Relaxed structures: Na(110) on SrHfO3(001) (orthorhombic perovskite structure)

The metal film is strained to fit the substrate, and the learned potential PET-MAD placed it. DFT then relaxed the substrate's upper half and the film's two nearest planes, with the rest of the film rigid.

The interface (24 Hf, 48 Na, 72 O and 24 Sr atoms), relaxed in r2SCAN+rVV10:
168
Lattice="5.781 8.1393 0 -11.5621 8.1393 0 0 0 32.5365" pbc="T T F"
O -1.899 4.115 5.5
O -7.68 8.093 5.5
O -1.899 8.093 5.5
O 3.882 8.093 5.5
O -7.68 12.255 5.5
O -1.899 12.255 5.5
O 0.201 2.034 6.038
O -5.58 10.174 6.038
O 0.201 10.174 6.038
Sr -8.813 10.174 6.189
Sr -3.032 10.174 6.189
Sr 2.749 10.174 6.189
Sr -3.05 6.104 6.349
Sr 2.731 6.104 6.349
Sr -3.05 14.244 6.349
Hf -0.242 4.021 6.476
O -5.636 6.104 6.472
O 0.145 6.104 6.472
Hf -6.023 8.187 6.476
Hf -0.241 8.187 6.476
Hf 5.54 8.187 6.476
Hf -6.023 12.161 6.476
Hf -0.242 12.161 6.476
O -5.636 14.243 6.472
O -4.126 3.899 7.608
O 1.655 3.899 7.608
O -9.907 8.309 7.608
O -4.126 8.309 7.608
O 1.655 8.309 7.608
O -4.126 12.039 7.608
O -1.138 3.819 8.194
O -6.919 8.389 8.194
O -1.138 8.389 8.194
O 4.643 8.389 8.194
O -6.919 11.959 8.194
O -1.138 11.959 8.194
O -8.516 6.104 8.876
O -2.735 6.104 8.876
O 3.046 6.104 8.876
Sr 0.161 2.034 9.342
Hf -2.946 4.086 9.261
Hf 2.835 4.086 9.261
Sr -5.932 6.104 9.323
Sr -0.151 6.104 9.323
Hf -8.727 8.123 9.261
Hf -2.946 8.123 9.261
Hf 2.835 8.123 9.261
Sr -5.62 10.174 9.342
Sr 0.161 10.174 9.342
Hf -2.946 12.225 9.261
Sr -5.932 14.243 9.323
O -8.773 10.174 9.633
O -2.991 10.174 9.633
O 2.79 10.174 9.633
O -4.524 4.371 10.546
O 1.257 4.371 10.546
O -10.305 7.838 10.546
O -4.524 7.838 10.546
O 1.257 7.838 10.546
O -4.524 12.51 10.546
O -1.657 4.34 10.947
O -7.438 7.864 10.947
O -1.656 7.862 10.944
O 4.123 7.867 10.946
O -7.438 12.479 10.945
O -1.657 12.483 10.944
O -0.093 2.033 11.83
O -5.874 10.171 11.827
O -0.098 10.172 11.83
Sr -2.758 2.031 12.142
Sr -3.061 6.106 12.136
Sr 2.723 6.1 12.141
Sr -8.537 10.174 12.145
Sr -3.06 14.24 12.137
Hf -0.044 4.08 12.198
Hf -5.825 8.125 12.2
Hf -0.046 8.125 12.196
Hf 5.735 8.126 12.195
Sr -2.762 10.168 12.151
Hf -5.826 12.217 12.198
Hf -0.05 12.219 12.195
O -5.655 6.101 12.549
O 0.129 6.102 12.546
O -5.658 14.242 12.544
O -4.079 3.795 13.336
O 1.709 3.803 13.338
O -9.855 8.4 13.336
O -4.069 8.391 13.334
O 1.709 8.401 13.334
O -4.071 11.948 13.333
O -1.186 3.888 13.886
O -6.969 8.322 13.885
O -1.191 8.314 13.88
O 4.597 8.32 13.883
O -6.971 12.021 13.881
O -1.187 12.025 13.883
O -8.596 6.103 14.746
O -2.832 6.095 14.75
O 2.963 6.101 14.751
Hf -3.04 4.047 15.006
Hf 2.744 4.048 15.023
Hf -8.82 8.15 15.01
Hf -3.038 8.144 15.025
Hf 2.748 8.153 15.013
Hf -3.036 12.194 15.018
Sr -5.899 6.1 15.071
Sr -0.127 6.102 15.064
Sr -0.056 10.168 15.147
Sr -5.915 14.242 15.059
Sr -0.047 2.034 15.164
Sr -5.827 10.169 15.163
O -2.758 2.032 15.346
O -2.778 10.17 15.34
O -8.557 10.168 15.361
O -4.587 4.182 16.217
O 1.17 4.221 16.189
O -10.375 7.989 16.208
O -4.617 8.016 16.187
O 1.183 8.008 16.197
O -4.606 12.353 16.192
Na 2.426 6.111 17.619
Na -3.393 14.258 17.636
Na -3.276 6.02 17.73
Na -3.15 10.152 17.718
Na 2.552 10.196 17.705
Na -8.873 10.086 17.772
Na -5.908 8.04 18.141
Na -0.216 8.056 18.086
Na 5.527 8.074 18.106
Na -5.996 12.279 18.091
Na -0.264 12.287 18.099
Na -0.115 4.096 18.15
Na -7.861 7.178 20.944
Na 2.797 7.899 20.895
Na -2.982 11.979 20.915
Na -2.055 3.114 20.972
Na 2.118 4.474 21.01
Na -3.681 8.519 21.024
Na -0.038 9.997 21.046
Na -6.636 10.457 21.011
Na -0.881 6.391 21.064
Na -10.621 9.375 21.121
Na -5.812 14.069 21.147
Na -4.837 5.288 21.185
Na -0.013 3.824 24.024
Na -2.903 5.859 24.024
Na 0.951 7.215 24.024
Na -5.794 7.894 24.024
Na 4.805 8.572 24.024
Na -1.94 9.25 24.024
Na -8.684 9.928 24.024
Na 1.915 10.607 24.024
Na -4.83 11.285 24.024
Na -0.976 12.641 24.024
Na -7.721 13.32 24.024
Na -3.867 14.676 24.024
Na -1.94 3.146 27.001
Na 1.914 4.502 27.001
Na -4.83 5.18 27.001
Na -0.976 6.537 27.001
Na -7.721 7.215 27.001
Na 2.878 7.894 27.001
Na -3.866 8.572 27.001
Na -10.611 9.25 27.001
Na -0.012 9.928 27.001
Na -6.757 10.607 27.001
Na -2.903 11.963 27.001
Na -5.794 13.998 27.001

The strained film alone (48 Na atoms), relaxed in r2SCAN+rVV10:
48
Lattice="5.781 8.1393 0 -11.5621 8.1393 0 0 0 32.5365" pbc="T T F"
Na 2.606 6.044 17.767
Na -3.144 10.114 17.786
Na 2.451 10.246 17.907
Na -3.344 14.326 17.934
Na -0.258 8.051 18.031
Na -6.042 12.165 18.033
Na -3.088 5.948 18.13
Na 5.346 8.203 18.085
Na -8.848 10.022 18.098
Na -0.431 12.304 18.086
Na -0.164 3.942 18.163
Na -5.945 7.998 18.158
Na 2.785 7.935 20.924
Na -2.993 12.008 20.929
Na 2.163 4.438 20.974
Na -3.628 8.502 20.984
Na -0.066 10.007 21.014
Na -5.842 14.084 21.036
Na 0.871 1.232 21.123
Na -2.081 3.182 21.062
Na -4.917 5.294 21.144
Na -0.797 6.399 21.083
Na -7.858 7.257 21.066
Na -6.574 10.471 21.073
Na -0.013 3.824 24.024
Na -2.903 5.859 24.024
Na 0.951 7.215 24.024
Na -5.794 7.894 24.024
Na 4.805 8.572 24.024
Na -1.94 9.25 24.024
Na -8.684 9.928 24.024
Na 1.915 10.607 24.024
Na -4.83 11.285 24.024
Na -0.976 12.641 24.024
Na -7.721 13.32 24.024
Na -3.867 14.676 24.024
Na -1.94 3.146 27.001
Na 1.914 4.502 27.001
Na -4.83 5.18 27.001
Na -0.976 6.537 27.001
Na -7.721 7.215 27.001
Na 2.878 7.894 27.001
Na -3.866 8.572 27.001
Na -10.611 9.25 27.001
Na -0.012 9.928 27.001
Na -6.757 10.607 27.001
Na -2.903 11.963 27.001
Na -5.794 13.998 27.001

The substrate's slab alone (24 Hf, 72 O and 24 Sr atoms), relaxed in r2SCAN+rVV10:
120
Lattice="5.781 8.1393 0 -11.5621 8.1393 0 0 0 32.5365" pbc="T T F"
O -1.899 4.115 5.5
O -7.68 8.093 5.5
O -1.899 8.093 5.5
O 3.882 8.093 5.5
O -7.68 12.255 5.5
O -1.899 12.255 5.5
O 0.201 2.034 6.038
O -5.58 10.174 6.038
O 0.201 10.174 6.038
Sr -8.813 10.174 6.189
Sr -3.032 10.174 6.189
Sr 2.749 10.174 6.189
Sr -3.05 6.104 6.349
Sr 2.731 6.104 6.349
Sr -3.05 14.244 6.349
Hf -0.242 4.021 6.476
O -5.636 6.104 6.472
O 0.145 6.104 6.472
Hf -6.023 8.187 6.476
Hf -0.241 8.187 6.476
Hf 5.54 8.187 6.476
Hf -6.023 12.161 6.476
Hf -0.242 12.161 6.476
O -5.636 14.243 6.472
O -4.126 3.899 7.608
O 1.655 3.899 7.608
O -9.907 8.309 7.608
O -4.126 8.309 7.608
O 1.655 8.309 7.608
O -4.126 12.039 7.608
O -1.138 3.819 8.194
O -6.919 8.389 8.194
O -1.138 8.389 8.194
O 4.643 8.389 8.194
O -6.919 11.959 8.194
O -1.138 11.959 8.194
O -8.516 6.104 8.876
O -2.735 6.104 8.876
O 3.046 6.104 8.876
Sr 0.161 2.034 9.342
Hf -2.946 4.086 9.261
Hf 2.835 4.086 9.261
Sr -5.932 6.104 9.323
Sr -0.151 6.104 9.323
Hf -8.727 8.123 9.261
Hf -2.946 8.123 9.261
Hf 2.835 8.123 9.261
Sr -5.62 10.174 9.342
Sr 0.161 10.174 9.342
Hf -2.946 12.225 9.261
Sr -5.932 14.243 9.323
O -8.773 10.174 9.633
O -2.991 10.174 9.633
O 2.79 10.174 9.633
O -4.524 4.371 10.546
O 1.257 4.371 10.546
O -10.305 7.838 10.546
O -4.524 7.838 10.546
O 1.257 7.838 10.546
O -4.524 12.51 10.546
O -1.643 4.354 10.942
O -7.424 7.855 10.942
O -1.643 7.855 10.942
O 4.138 7.855 10.942
O -7.424 12.493 10.942
O -1.643 12.493 10.942
O -0.089 2.035 11.835
O -5.87 10.174 11.835
O -0.089 10.174 11.835
Sr -2.727 2.035 12.122
Sr -3.042 6.104 12.148
Sr 2.739 6.104 12.148
Sr -8.508 10.174 12.122
Sr -2.727 10.174 12.122
Sr -3.042 14.244 12.148
Hf -0.052 4.083 12.213
Hf -5.833 8.126 12.213
Hf -0.052 8.126 12.213
Hf 5.729 8.126 12.213
Hf -5.833 12.222 12.213
Hf -0.052 12.222 12.213
O -5.627 6.104 12.589
O 0.154 6.104 12.589
O -5.627 14.244 12.589
O -4.02 3.824 13.274
O 1.761 3.824 13.274
O -9.801 8.386 13.274
O -4.02 8.386 13.274
O 1.761 8.386 13.274
O -4.02 11.963 13.274
O -1.222 3.896 13.871
O -7.003 8.313 13.871
O -1.222 8.313 13.871
O 4.559 8.313 13.871
O -7.003 12.035 13.871
O -1.222 12.035 13.871
Hf -3.125 4.021 14.993
Hf 2.656 4.021 14.993
O -8.52 6.104 14.993
O -2.739 6.104 14.993
O 3.042 6.104 14.993
Hf -8.906 8.188 14.993
Hf -3.125 8.188 14.993
Hf 2.656 8.188 14.993
Hf -3.125 12.161 14.993
Sr -5.933 6.104 15.121
Sr -0.152 6.104 15.121
Sr -5.933 14.244 15.121
Sr -0.136 2.035 15.298
Sr -5.918 10.174 15.298
Sr -0.136 10.174 15.298
O -2.686 2.035 15.433
O -8.467 10.174 15.433
O -2.686 10.174 15.433
O -4.78 4.117 15.972
O 1.001 4.117 15.973
O -10.561 8.092 15.972
O -4.78 8.092 15.972
O 1.001 8.092 15.972
O -4.78 12.256 15.973

The strained film alone (48 Na atoms), relaxed in r2SCAN+rVV10:
48
Lattice="5.781 8.1393 0 -11.5621 8.1393 0 0 0 32.5365" pbc="T T F"
Na 0.563 1.276 18.132
Na -2.328 3.311 18.132
Na 1.527 4.667 18.132
Na -5.218 5.345 18.132
Na -1.364 6.702 18.132
Na -8.109 7.38 18.132
Na 2.49 8.059 18.132
Na -4.255 8.737 18.132
Na -0.4 10.093 18.132
Na -7.145 10.772 18.132
Na -3.291 12.128 18.132
Na -6.182 14.163 18.132
Na -0.401 3.989 21.109
Na 3.454 5.345 21.109
Na -3.291 6.024 21.109
Na 0.563 7.38 21.109
Na -6.182 8.059 21.109
Na 4.417 8.737 21.109
Na -2.327 9.415 21.109
Na -9.072 10.093 21.109
Na 1.526 10.772 21.109
Na -5.218 11.45 21.109
Na -1.364 12.806 21.109
Na -4.254 14.841 21.109
Na 0.563 1.276 24.085
Na -2.328 3.311 24.085
Na 1.527 4.667 24.085
Na -5.218 5.345 24.085
Na -1.364 6.702 24.085
Na -8.109 7.38 24.085
Na 2.49 8.059 24.085
Na -4.255 8.737 24.085
Na -0.4 10.093 24.085
Na -7.145 10.772 24.085
Na -3.291 12.128 24.085
Na -6.182 14.163 24.085
Na -0.401 3.989 27.061
Na 3.454 5.345 27.061
Na -3.291 6.024 27.061
Na 0.563 7.38 27.061
Na -6.182 8.059 27.061
Na 4.417 8.737 27.061
Na -2.327 9.415 27.061
Na -9.072 10.093 27.061
Na 1.526 10.772 27.061
Na -5.218 11.45 27.061
Na -1.364 12.806 27.061
Na -4.254 14.841 27.061
